Relaxed surfaces of MgO2Li2 (P42/nmc)

Miller indices refer to the conventional cell with roughly a = 3.2 Å, c = 9.4 Å. A slab's termination, or an adsorbate's site, needn't be the most stable one. Unless it was free, the lattice is the bulk crystal's, which may come from another functional.

A (001) slab (4 Li, 2 Mg and 4 O atoms), relaxed in RPBE:
10
Lattice="3.3082 0 0 0 3.3082 0 0 0 23.2117" pbc="T T F"
Li 0 0 7.418
O 1.654 0 8.06
Mg 1.654 1.654 9.223
O 0 1.654 10.443
Li 0 0 11.282
Li 1.654 1.654 11.93
O 1.654 0 12.769
Mg 0 0 13.988
O 0 1.654 15.152
Li 1.654 1.654 15.794

A (001) slab with H added as an adsorbate (1 H, 16 Li, 8 Mg and 16 O atoms, net moment 0.8 μB), relaxed in RPBE with the first 24 atoms held:
41
Lattice="6.6163 0 0 0 6.6163 0 0 0 23.2117" pbc="T T F"
Li 0 0 6.168
Li 3.308 0 6.168
Li 0 3.308 6.168
Li 3.308 3.308 6.168
O 1.654 0 6.81
O 4.962 0 6.81
O 1.654 3.308 6.81
O 4.962 3.308 6.81
Mg 1.654 1.654 7.973
Mg 4.962 1.654 7.973
Mg 1.654 4.962 7.973
Mg 4.962 4.962 7.973
O 0 1.654 9.193
O 3.308 1.654 9.193
O 0 4.962 9.193
O 3.308 4.962 9.193
Li 0 0 10.032
Li 3.308 0 10.032
Li 0 3.308 10.032
Li 3.308 3.308 10.032
Li 1.654 1.654 10.68
Li 4.962 1.654 10.68
Li 1.654 4.962 10.68
Li 4.962 4.962 10.68
O 1.633 3.31 11.531
O 4.983 3.31 11.532
O 1.632 6.614 11.533
O 4.984 6.614 11.533
Mg 3.308 3.33 12.746
Mg 0 3.394 12.74
Mg 0 6.538 12.744
Mg 3.308 6.583 12.744
O 3.309 1.647 13.804
O 0 4.966 13.944
O 3.309 4.957 13.922
O 0 1.666 14.009
Li 1.662 4.953 14.708
Li 4.955 4.953 14.711
Li 1.863 1.638 14.769
Li 4.753 1.638 14.775
H 0.001 1.71 15.006

A (001) slab with H added as an adsorbate (1 H, 16 Li, 8 Mg and 16 O atoms, net moment 0.2 μB), relaxed in RPBE with the first 24 atoms held:
41
Lattice="6.6163 0 0 0 6.6163 0 0 0 23.2117" pbc="T T F"
Li 0 0 6.168
Li 3.308 0 6.168
Li 0 3.308 6.168
Li 3.308 3.308 6.168
O 1.654 0 6.81
O 4.962 0 6.81
O 1.654 3.308 6.81
O 4.962 3.308 6.81
Mg 1.654 1.654 7.973
Mg 4.962 1.654 7.973
Mg 1.654 4.962 7.973
Mg 4.962 4.962 7.973
O 0 1.654 9.193
O 3.308 1.654 9.193
O 0 4.962 9.193
O 3.308 4.962 9.193
Li 0 0 10.032
Li 3.308 0 10.032
Li 0 3.308 10.032
Li 3.308 3.308 10.032
Li 1.654 1.654 10.68
Li 4.962 1.654 10.68
Li 1.654 4.962 10.68
Li 4.962 4.962 10.68
O 1.638 0 11.53
O 4.978 0 11.53
O 1.628 3.308 11.539
O 4.988 3.308 11.539
Mg 0 3.373 12.746
Mg 3.308 3.374 12.743
Mg 0 6.504 12.722
Mg 3.308 0.02 12.761
O 3.308 1.708 13.828
O 0 4.935 13.949
O 3.308 4.995 13.915
O 0 1.552 14.057
Li 1.668 5.026 14.715
Li 4.948 5.026 14.715
Li 1.847 1.801 14.789
Li 4.77 1.801 14.789
H 0 1.148 14.965
